Relaxed crystal structures

La12Pd24Zn8Ga (Pm-3m), relaxed in r2SCAN:
{"group": "Pm-3m", "cell": {"a": 9.705}, "sites": [["La", "6e", 0.3105, 0, 0], ["La", "6f", 0.2004, 0.5, 0.5], ["Pd", "12i", 0, 0.3342, 0.3342], ["Pd", "12j", 0.5, 0.178, 0.178], ["Zn", "8g", 0.2476, 0.2476, 0.2476], ["Ga", "1a", 0, 0, 0]]}

Sr6La6RhPd24Zn8 (Pm-3m), relaxed in r2SCAN:
{"group": "Pm-3m", "cell": {"a": 9.7}, "sites": [["La", "6e", 0.2978, 0, 0], ["Sr", "6f", 0.1973, 0.5, 0.5], ["Pd", "12i", 0, 0.3209, 0.3209], ["Pd", "12j", 0.5, 0.1671, 0.1671], ["Zn", "8g", 0.2502, 0.2502, 0.2502], ["Rh", "1a", 0, 0, 0]]}

Ba6La6RhPd24Zn8 (Pm-3m), relaxed in r2SCAN:
{"group": "Pm-3m", "cell": {"a": 9.809}, "sites": [["La", "6e", 0.2959, 0, 0], ["Ba", "6f", 0.1984, 0.5, 0.5], ["Pd", "12i", 0, 0.3168, 0.3168], ["Pd", "12j", 0.5, 0.1618, 0.1618], ["Zn", "8g", 0.2444, 0.2444, 0.2444], ["Rh", "1a", 0, 0, 0]]}

Ba6Y6RhPd24Zn8 (Pm-3m), relaxed in r2SCAN:
{"group": "Pm-3m", "cell": {"a": 9.679}, "sites": [["Y", "6e", 0.293, 0, 0], ["Ba", "6f", 0.1982, 0.5, 0.5], ["Pd", "12i", 0, 0.3141, 0.3141], ["Pd", "12j", 0.5, 0.1566, 0.1566], ["Zn", "8g", 0.2383, 0.2383, 0.2383], ["Rh", "1a", 0, 0, 0]]}

Sr12Pd12Ag12Zn8Ga (Pm-3m), relaxed in r2SCAN:
{"group": "Pm-3m", "cell": {"a": 9.902}, "sites": [["Sr", "6e", 0.312, 0, 0], ["Sr", "6f", 0.2189, 0.5, 0.5], ["Ag", "12i", 0, 0.3344, 0.3344], ["Pd", "12j", 0.5, 0.183, 0.183], ["Zn", "8g", 0.254, 0.254, 0.254], ["Ga", "1a", 0, 0, 0]]}

Ba6Lu6RhPd24Zn8 (Pm-3m), relaxed in r2SCAN:
{"group": "Pm-3m", "cell": {"a": 9.63}, "sites": [["Lu", "6e", 0.2916, 0, 0], ["Ba", "6f", 0.1972, 0.5, 0.5], ["Pd", "12i", 0, 0.3111, 0.3111], ["Pd", "12j", 0.5, 0.1539, 0.1539], ["Zn", "8g", 0.2377, 0.2377, 0.2377], ["Rh", "1a", 0, 0, 0]]}

Ba6Y6CoPd24Zn8 (Pm-3m), relaxed in r2SCAN:
{"group": "Pm-3m", "cell": {"a": 9.656}, "sites": [["Y", "6e", 0.2895, 0, 0], ["Ba", "6f", 0.2006, 0.5, 0.5], ["Pd", "12i", 0, 0.3158, 0.3158], ["Pd", "12j", 0.5, 0.1565, 0.1565], ["Zn", "8g", 0.2368, 0.2368, 0.2368], ["Co", "1a", 0, 0, 0]]}

Ba6Y6RhPd24Zn8 (Amm2), relaxed in r2SCAN:
{"group": "Amm2", "cell": {"a": 9.632, "b": 13.766, "c": 13.718}, "sites": [["Pd", "2a", 0, 0, 0], ["Y", "4c", 0.3017, 0, 0.0029], ["Y", "4d", 0, 0.1491, 0.1491], ["Y", "4d", 0, 0.1494, 0.8515], ["Ba", "4c", 0.1972, 0, 0.4992], ["Ba", "4e", 0.5, 0.1501, 0.6506], ["Ba", "4e", 0.5, 0.149, 0.3483], ["Pd", "2a", 0, 0, 0.3111], ["Pd", "2a", 0, 0, 0.6873], ["Pd", "4d", 0, 0.3133, 0.0005], ["Pd", "8f", 0.3142, 0.1585, 0.1576], ["Pd", "8f", 0.315, 0.1574, 0.8431], ["Rh", "2b", 0.5, 0, 0.1546], ["Pd", "2b", 0.5, 0, 0.8426], ["Pd", "4e", 0.5, 0.1587, 0.0006], ["Pd", "8f", 0.1568, 0.1716, 0.3287], ["Pd", "8f", 0.1568, 0.3293, 0.1717], ["Zn", "4c", 0.2429, 0, 0.2362], ["Zn", "4c", 0.2388, 0, 0.7638], ["Zn", "8f", 0.2396, 0.2384, 0.0001]]}

Ba6Y6RhPd24Zn8 (R3m), relaxed in r2SCAN:
{"group": "R3m", "cell": {"a": 13.652, "c": 16.767}, "sites": [["Rh", "3a", 0, 0, 0.0494], ["Y", "9b", 0.8923, 0.1077, 0.1065], ["Y", "9b", 0.8948, 0.1052, 0.6071], ["Ba", "9b", 0.0929, 0.9071, 0.9075], ["Ba", "9b", 0.0922, 0.9078, 0.4034], ["Pd", "9b", 0.1086, 0.8914, 0.2162], ["Pd", "9b", 0.106, 0.894, 0.7137], ["Pd", "9b", 0.8868, 0.1132, 0.7749], ["Pd", "9b", 0.8873, 0.1127, 0.2759], ["Pd", "18c", 0.3317, 0.0034, 0.0031], ["Pd", "18c", 0.3253, 0.0024, 0.5032], ["Zn", "3a", 0, 0, 0.2215], ["Zn", "3a", 0, 0, 0.7358], ["Zn", "9b", 0.1626, 0.8374, 0.0836], ["Zn", "9b", 0.1611, 0.8389, 0.583]]}
